Relaxed surfaces of NiZn2B2F14 (P-3)

Miller indices refer to the conventional cell with roughly a = 4.8 Å, c = 11.0 Å. A slab's termination, or an adsorbate's site, needn't be the most stable one. Unless it was free, the lattice is the bulk crystal's, which may come from another functional.

A (0001) slab (2 B, 14 F, 1 Ni and 2 Zn atoms), relaxed in r2SCAN+rVV10:
19
Lattice="4.7349 0 0 -2.3674 4.1005 0 0 0 24.4373" pbc="T T F"
F 0 2.734 6.981
B 0 2.734 8.306
F 0.748 1.636 8.85
F -1.324 2.635 8.85
F 0.576 3.93 8.85
Zn 2.367 1.367 10.028
F 1.445 0.022 11.183
F 3.994 1.24 11.183
F 1.664 2.839 11.183
Ni 0 0 12.219
F 0.703 1.262 13.254
F -1.626 2.86 13.254
F 0.923 4.079 13.254
Zn 0 2.734 14.409
F 1.791 0.17 15.588
F 3.692 1.466 15.588
F 1.62 2.464 15.588
B 2.367 1.367 16.131
F 2.367 1.367 17.456

A (0001) slab (4 B, 28 F, 2 Ni and 4 Zn atoms), relaxed in r2SCAN+rVV10 with the first 20 atoms held:
38
Lattice="4.7349 0 0 -2.3674 4.1005 0 0 0 35.3618" pbc="T T F"
Ni 0 0 12.219
F 0.699 1.264 13.255
F -1.622 2.863 13.255
F 0.923 4.073 13.255
Zn 0 2.734 14.42
F 1.773 0.181 15.578
F 3.692 1.445 15.578
F 1.638 2.475 15.578
B 2.367 1.367 16.115
F 2.367 1.367 17.447
F 0 2.734 17.915
B 0 2.734 19.247
F 0.73 1.626 19.784
F -1.324 2.656 19.784
F 0.594 3.919 19.784
Zn 2.367 1.367 20.942
F 1.444 0.027 22.107
F 3.989 1.237 22.107
F 1.669 2.836 22.107
Ni 0 0 23.143
F 0 2.734 6.981
B 0 2.734 8.306
F 0.748 1.636 8.85
F -1.324 2.635 8.85
F 0.576 3.93 8.85
Zn 2.367 1.367 10.028
F 1.445 0.022 11.183
F 3.994 1.24 11.183
F 1.664 2.839 11.183
F 0.703 1.262 24.179
F -1.626 2.86 24.179
F 0.923 4.079 24.179
Zn 0 2.734 25.334
F 1.791 0.17 26.512
F 3.692 1.466 26.512
F 1.62 2.464 26.512
B 2.367 1.367 27.056
F 2.367 1.367 28.38
